Relaxed crystal structures

BiSb7Te12 (C2/m), relaxed in r2SCAN+D4:
{"group": "C2/m", "cell": {"a": 14.912, "b": 17.208, "c": 11.537, "beta": 115.49}, "sites": [["Bi", "4i", 0.1039, 0, 0.8076], ["Sb", "4i", 0.3944, 0, 0.1868], ["Sb", "8j", 0.1006, 0.2498, 0.8065], ["Sb", "8j", 0.1457, 0.375, 0.1908], ["Sb", "8j", 0.1474, 0.1258, 0.1897], ["Te", "2a", 0, 0, 0], ["Te", "2b", 0, 0.5, 0], ["Te", "4g", 0, 0.25, 0], ["Te", "4i", 0.2208, 0, 0.6436], ["Te", "4i", 0.2843, 0, 0.3506], ["Te", "8j", 0.0332, 0.3754, 0.3521], ["Te", "8j", 0.0386, 0.1285, 0.3565], ["Te", "8j", 0.2158, 0.2502, 0.6479], ["Te", "8j", 0.2491, 0.3742, -0.0003]]}
